Relaxed surfaces of LaBi2 (Cmcm)

Miller indices refer to the conventional cell with roughly a = 4.7 Å, b = 17.9 Å, c = 4.7 Å. A slab's termination, or an adsorbate's site, needn't be the most stable one. Unless it was free, the lattice is the bulk crystal's, which may come from another functional.

A (021) slab (8 Bi and 4 La atoms), relaxed in RPBE:
12
Lattice="4.7166 0 0 2.3583 10.1793 0 0 0 23.0781" pbc="T T F"
Bi 4.717 6.804 8.147
Bi 4.717 2.16 8.42
La 2.357 8.978 9.373
La 2.359 4.753 9.583
Bi 2.358 1.33 10.328
Bi 4.716 7.452 11.178
Bi 4.717 4.095 11.9
Bi 4.717 0.038 12.75
La 2.357 6.794 13.495
La 2.359 2.569 13.705
Bi 4.717 9.387 14.658
Bi 4.717 4.743 14.931

A (021) slab with C added as an adsorbate (16 Bi, 1 C and 8 La atoms), relaxed in RPBE with the first 12 atoms held:
25
Lattice="9.4333 0 0 2.3583 10.1793 0 0 0 23.0781" pbc="T T F"
Bi 4.717 6.804 6.897
Bi 9.433 6.804 6.897
Bi 4.717 2.16 7.17
Bi 9.433 2.16 7.17
La 2.357 8.978 8.123
La 7.074 8.978 8.123
La 2.359 4.753 8.333
La 7.076 4.753 8.333
Bi 2.358 1.33 9.078
Bi 7.075 1.33 9.078
Bi 4.716 7.452 9.928
Bi 9.433 7.452 9.928
Bi 4.712 4.345 10.743
Bi 9.436 4.251 10.802
Bi 9.441 0.119 11.548
Bi 7.067 10.169 11.451
La 2.303 6.844 12.202
La 7.134 6.795 12.206
La 2.694 2.569 12.899
La 6.734 2.58 12.9
Bi 4.714 9.287 13.365
Bi 9.434 9.306 13.357
Bi 9.444 4.796 13.776
C 4.713 2.851 13.987
Bi 4.709 5.088 13.98

A (021) slab with C added as an adsorbate (16 Bi, 1 C and 8 La atoms), relaxed in RPBE with the first 12 atoms held:
25
Lattice="9.4333 0 0 2.3583 10.1793 0 0 0 23.0781" pbc="T T F"
Bi 4.717 6.804 6.897
Bi 9.433 6.804 6.897
Bi 4.717 2.16 7.17
Bi 9.433 2.16 7.17
La 2.357 8.978 8.123
La 7.074 8.978 8.123
La 2.359 4.753 8.333
La 7.076 4.753 8.333
Bi 2.358 1.33 9.078
Bi 7.075 1.33 9.078
Bi 4.716 7.452 9.928
Bi 9.433 7.452 9.928
Bi 4.773 4.117 10.726
Bi 9.384 4.119 10.703
Bi 4.709 0.025 11.429
Bi 2.357 10.167 11.521
La 7.073 6.813 12.204
La 2.364 6.654 12.266
La 7.105 2.426 12.447
La 2.335 2.503 12.478
Bi 4.833 9.276 13.405
Bi 9.321 9.311 13.389
C 2.355 4.659 13.494
Bi 4.674 4.643 13.924
Bi 9.469 4.669 13.932

A (021) slab with C added as an adsorbate (16 Bi, 1 C and 8 La atoms), relaxed in RPBE with the first 12 atoms held:
25
Lattice="9.4333 0 0 2.3583 10.1793 0 0 0 23.0781" pbc="T T F"
Bi 4.717 6.804 6.897
Bi 9.433 6.804 6.897
Bi 4.717 2.16 7.17
Bi 9.433 2.16 7.17
La 2.357 8.978 8.123
La 7.074 8.978 8.123
La 2.359 4.753 8.333
La 7.076 4.753 8.333
Bi 2.358 1.33 9.078
Bi 7.075 1.33 9.078
Bi 4.716 7.452 9.928
Bi 9.433 7.452 9.928
Bi 4.721 4 10.596
Bi 9.431 4.097 10.642
Bi 0.044 0.083 11.556
Bi 4.663 0.076 11.662
La 2.322 6.816 12.296
La 7.111 6.82 12.311
La 2.338 2.614 12.371
La 7.092 2.583 12.433
C 4.716 7.039 12.876
Bi 9.469 9.476 13.481
Bi 9.444 4.658 13.71
Bi 4.711 4.87 13.794
Bi 4.7 9.106 13.78

A (021) slab (16 Bi and 8 La atoms), relaxed in RPBE with the first 12 atoms held:
24
Lattice="9.4333 0 0 2.3583 10.1793 0 0 0 23.0781" pbc="T T F"
Bi 4.717 6.804 6.897
Bi 9.433 6.804 6.897
Bi 4.717 2.16 7.17
Bi 9.433 2.16 7.17
La 2.357 8.978 8.123
La 7.074 8.978 8.123
La 2.359 4.753 8.333
La 7.076 4.753 8.333
Bi 2.358 1.33 9.078
Bi 7.075 1.33 9.078
Bi 4.716 7.452 9.928
Bi 9.433 7.452 9.928
Bi 4.717 4.102 10.639
Bi 9.433 4.108 10.639
Bi 4.723 0.041 11.497
Bi 9.436 0.047 11.473
La 2.358 6.798 12.243
La 7.08 6.797 12.241
La 2.356 2.578 12.452
La 7.069 2.579 12.45
Bi 4.694 9.406 13.406
Bi 9.452 9.403 13.406
Bi 9.432 4.745 13.675
Bi 4.716 4.752 13.674

A (021) slab with H added as an adsorbate (16 Bi, 1 H and 8 La atoms), relaxed in RPBE with the first 12 atoms held:
25
Lattice="9.4333 0 0 2.3583 10.1793 0 0 0 23.0781" pbc="T T F"
Bi 4.717 6.804 6.897
Bi 9.433 6.804 6.897
Bi 4.717 2.16 7.17
Bi 9.433 2.16 7.17
La 2.357 8.978 8.123
La 7.074 8.978 8.123
La 2.359 4.753 8.333
La 7.076 4.753 8.333
Bi 2.358 1.33 9.078
Bi 7.075 1.33 9.078
Bi 4.716 7.452 9.928
Bi 9.433 7.452 9.928
Bi 4.708 4.129 10.662
Bi 9.448 4.119 10.652
Bi 4.712 0.096 11.405
Bi 0.015 0.055 11.454
La 2.362 6.849 12.347
La 7.063 6.82 12.266
La 7.079 2.57 12.445
La 2.351 2.533 12.468
Bi 9.362 9.424 13.342
Bi 4.691 9.205 13.516
Bi 4.715 4.711 13.69
Bi 9.429 4.721 13.68
H 2.954 8.259 14.123

A (021) slab with H added as an adsorbate (16 Bi, 1 H and 8 La atoms), relaxed in RPBE with the first 12 atoms held:
25
Lattice="9.4333 0 0 2.3583 10.1793 0 0 0 23.0781" pbc="T T F"
Bi 4.717 6.804 6.897
Bi 9.433 6.804 6.897
Bi 4.717 2.16 7.17
Bi 9.433 2.16 7.17
La 2.357 8.978 8.123
La 7.074 8.978 8.123
La 2.359 4.753 8.333
La 7.076 4.753 8.333
Bi 2.358 1.33 9.078
Bi 7.075 1.33 9.078
Bi 4.716 7.452 9.928
Bi 9.433 7.452 9.928
Bi 4.712 4.167 10.673
Bi 9.437 4.189 10.722
Bi 7.066 10.153 11.369
Bi 9.438 0.125 11.529
La 2.334 6.848 12.244
La 7.102 6.792 12.234
La 2.621 2.559 12.646
La 6.811 2.556 12.64
H 4.721 2.069 13.441
Bi 4.759 9.384 13.356
Bi 9.384 9.377 13.354
Bi 9.446 4.694 13.717
Bi 4.708 5.055 13.709

A (021) slab with H added as an adsorbate (16 Bi, 1 H and 8 La atoms), relaxed in RPBE with the first 12 atoms held:
25
Lattice="9.4333 0 0 2.3583 10.1793 0 0 0 23.0781" pbc="T T F"
Bi 4.717 6.804 6.897
Bi 9.433 6.804 6.897
Bi 4.717 2.16 7.17
Bi 9.433 2.16 7.17
La 2.357 8.978 8.123
La 7.074 8.978 8.123
La 2.359 4.753 8.333
La 7.076 4.753 8.333
Bi 2.358 1.33 9.078
Bi 7.075 1.33 9.078
Bi 4.716 7.452 9.928
Bi 9.433 7.452 9.928
Bi 4.718 4.212 10.534
Bi 9.434 4.133 10.67
Bi 4.718 0.139 11.466
Bi 9.433 0.128 11.508
La 2.386 6.877 12.297
La 7.049 6.871 12.296
La 2.409 2.704 12.502
La 7.018 2.694 12.493
Bi 4.743 9.512 13.398
Bi 9.402 9.479 13.381
Bi 9.43 4.833 13.692
Bi 4.719 4.815 13.945
H 4.722 5.167 15.761

A (021) slab with N added as an adsorbate (16 Bi, 8 La and 1 N atoms), relaxed in RPBE with the first 12 atoms held:
25
Lattice="9.4333 0 0 2.3583 10.1793 0 0 0 23.0781" pbc="T T F"
Bi 4.717 6.804 6.897
Bi 9.433 6.804 6.897
Bi 4.717 2.16 7.17
Bi 9.433 2.16 7.17
La 2.357 8.978 8.123
La 7.074 8.978 8.123
La 2.359 4.753 8.333
La 7.076 4.753 8.333
Bi 2.358 1.33 9.078
Bi 7.075 1.33 9.078
Bi 4.716 7.452 9.928
Bi 9.433 7.452 9.928
Bi 9.43 4.274 10.639
Bi 4.717 4.253 10.772
Bi 9.416 0.016 11.485
Bi 4.741 0.135 11.563
La 2.425 6.815 12.225
La 7.015 6.863 12.219
La 1.936 2.699 12.938
La 7.484 2.696 12.93
Bi 9.428 9.335 13.418
Bi 4.721 9.373 13.373
Bi 4.724 4.784 13.755
N 9.424 3.013 13.918
Bi 9.425 5.289 14.078

A (021) slab with N added as an adsorbate (16 Bi, 8 La and 1 N atoms), relaxed in RPBE with the first 12 atoms held:
25
Lattice="9.4333 0 0 2.3583 10.1793 0 0 0 23.0781" pbc="T T F"
Bi 4.717 6.804 6.897
Bi 9.433 6.804 6.897
Bi 4.717 2.16 7.17
Bi 9.433 2.16 7.17
La 2.357 8.978 8.123
La 7.074 8.978 8.123
La 2.359 4.753 8.333
La 7.076 4.753 8.333
Bi 2.358 1.33 9.078
Bi 7.075 1.33 9.078
Bi 4.716 7.452 9.928
Bi 9.433 7.452 9.928
Bi 9.418 4.174 10.722
Bi 4.709 4.289 10.671
Bi 0.047 0.202 11.377
Bi 4.679 0.154 11.434
La 6.972 2.535 12.413
La 2.42 2.569 12.449
La 2.095 6.898 12.588
La 7.486 7.019 12.625
N 9.49 7.764 13.167
Bi 4.636 9.478 13.345
Bi 4.751 4.729 13.715
Bi 9.397 4.313 13.822
Bi 10.348 9.654 13.989
